Relaxed structures: Hf2NiAg3

Films of Hf2NiAg3 with (110) faces were cut to different thicknesses. Each has the bulk's composition, and bare surfaces. The in-plane lattice was held at the bulk's, and all atoms relaxed.

The (110) surface of Hf2NiAg3 (P4mm), 4.8 Å film, spin-polarized, relaxed in PBEsol:
12
Lattice="8.7013 0 0 0 4.825 0 0 0 15.4126" pbc="T T F"
Ag 7.293 0 6.392
Ag 2.999 2.412 6.424
Ag 1.539 0 6.476
Hf 4.561 0 6.599
Hf 8.672 2.412 6.61
Ni 5.811 2.412 6.731
Ni 5.811 0 8.682
Hf 8.672 0 8.803
Hf 4.561 2.412 8.814
Ag 1.539 2.412 8.937
Ag 2.999 0 8.989
Ag 7.293 2.412 9.02

The (110) surface of Hf2NiAg3 (P4mm), 7.2 Å film, spin-polarized, relaxed in PBEsol:
18
Lattice="8.7013 0 0 0 4.825 0 0 0 17.8252" pbc="T T F"
Hf 8.668 2.412 6.438
Ag 1.529 0 6.493
Ag 7.285 0 6.537
Ag 3.007 2.412 6.472
Hf 4.577 0 6.594
Ni 5.843 2.412 6.743
Hf 0.02 0 8.913
Ag 2.965 0 8.913
Ni 5.74 0 8.913
Ag 1.51 2.412 8.913
Hf 4.552 2.412 8.913
Ag 7.317 2.412 8.913
Ni 5.843 2.412 11.083
Hf 4.577 0 11.231
Ag 1.529 0 11.332
Ag 7.285 0 11.288
Ag 3.007 2.412 11.353
Hf 8.668 2.412 11.387

The (110) surface of Hf2NiAg3 (P4mm), 9.7 Å film, spin-polarized, relaxed in PBEsol:
24
Lattice="8.7013 0 0 0 4.825 0 0 0 20.2378" pbc="T T F"
Ag 1.548 0 6.438
Ag 7.278 0 6.448
Ag 3.021 2.412 6.494
Hf 8.659 2.412 6.481
Hf 4.582 0 6.579
Ni 5.863 2.412 6.782
Hf 0.012 0 8.793
Ni 5.772 0 8.849
Ag 2.965 0 8.907
Ag 1.517 2.412 8.93
Hf 4.559 2.412 8.924
Ag 7.271 2.412 9.042
Ag 7.271 0 11.196
Ag 1.517 0 11.308
Hf 4.559 0 11.314
Ag 2.965 2.412 11.331
Hf 0.012 2.412 11.445
Ni 5.772 2.412 11.389
Ni 5.863 0 13.456
Ag 3.021 0 13.744
Hf 4.582 2.412 13.659
Hf 8.659 0 13.757
Ag 1.548 2.412 13.8
Ag 7.278 2.412 13.789
